Relaxed structures: Ca4FeNi2C5

In Ca4FeNi2C5, a fraction x of the Ni atoms was replaced by Mn. Every composition used one cell of 12 atoms with 2 of these sites, and the atoms and the lattice relaxed.

Ca4FeNi2C5 (C2/m), spin-polarized, not the ground state, relaxed in r2SCAN (doubtful):
{"group": "C2/m", "cell": {"a": 11.097, "b": 3.849, "c": 9.721, "beta": 112.56}, "sites": [["C", "2b", 0, 0.5, 0], ["C", "4i", 0.1021, 0.5, 0.6901], ["C", "4i", 0.1735, 0.5, 0.6117], ["Ca", "4i", 0.1016, 0, 0.3986], ["Ca", "4i", 0.249, 0.5, 0.1652], ["Fe", "2a", 0, 0, 0], ["Ni", "4i", 0.0391, 0.5, 0.8346]]}

Ca4FeMnNiC5 (Cm), spin-polarized, unstable to distortion according to a learned potential, relaxed in r2SCAN (doubtful):
{"group": "Cm", "cell": {"a": 11.246, "b": 3.785, "c": 9.983, "beta": 112.56}, "sites": [["C", "2a", 0.0037, 0.5, 0.0151], ["C", "2a", 0.101, 0.5, 0.6825], ["C", "2a", 0.1708, 0.5, 0.6057], ["C", "2a", 0.3228, 0, 0.3836], ["C", "2a", 0.3975, 0, 0.3123], ["Ca", "2a", 0.1019, 0, 0.3975], ["Ca", "2a", 0.2486, 0.5, 0.1654], ["Ca", "2a", 0.2619, 0, 0.8288], ["Ca", "2a", 0.3935, 0.5, 0.5865], ["Fe", "2a", 0.4958, 0.5, 0.0071], ["Mn", "2a", 0.0414, 0.5, 0.8432], ["Ni", "2a", 0.461, 0, 0.1724]]}

Ca4FeMnNiC5 (Cm), spin-polarized, unstable to distortion according to a learned potential, relaxed in HSE06 (doubtful):
{"group": "Cm", "cell": {"a": 11.422, "b": 3.843, "c": 10.035, "beta": 112.71}, "sites": [["C", "2a", 0.003, 0.5, 0.0155], ["C", "2a", 0.1044, 0.5, 0.6805], ["C", "2a", 0.1718, 0.5, 0.6039], ["C", "2a", 0.3207, 0, 0.382], ["C", "2a", 0.3954, 0, 0.314], ["Ca", "2a", 0.1027, 0, 0.3959], ["Ca", "2a", 0.248, 0.5, 0.1632], ["Ca", "2a", 0.2644, 0, 0.8281], ["Ca", "2a", 0.3903, 0.5, 0.5823], ["Fe", "2a", 0.4949, 0.5, 0.0152], ["Mn", "2a", 0.0438, 0.5, 0.8436], ["Ni", "2a", 0.4606, 0, 0.176]]}

Ca4FeMn2C5 (C2/m), spin-polarized, unstable to distortion according to a learned potential, relaxed in r2SCAN (doubtful):
{"group": "C2/m", "cell": {"a": 11.476, "b": 3.761, "c": 10.2, "beta": 113.03}, "sites": [["C", "2b", 0, 0.5, 0], ["C", "4i", 0.1046, 0.5, 0.6812], ["C", "4i", 0.1773, 0.5, 0.6111], ["Ca", "4i", 0.1079, 0, 0.414], ["Ca", "4i", 0.2362, 0.5, 0.1726], ["Fe", "2a", 0, 0, 0], ["Mn", "4i", 0.0449, 0.5, 0.8369]]}

Ca4FeMn2C5 (C2/m), spin-polarized, unstable to distortion according to a learned potential, relaxed in HSE06 (doubtful):
{"group": "C2/m", "cell": {"a": 11.716, "b": 3.852, "c": 10.267, "beta": 113.45}, "sites": [["C", "2b", 0, 0.5, 0], ["C", "4i", 0.1095, 0.5, 0.6799], ["C", "4i", 0.1812, 0.5, 0.612], ["Ca", "4i", 0.1128, 0, 0.4196], ["Ca", "4i", 0.234, 0.5, 0.1747], ["Fe", "2a", 0, 0, 0], ["Mn", "4i", 0.0469, 0.5, 0.8349]]}
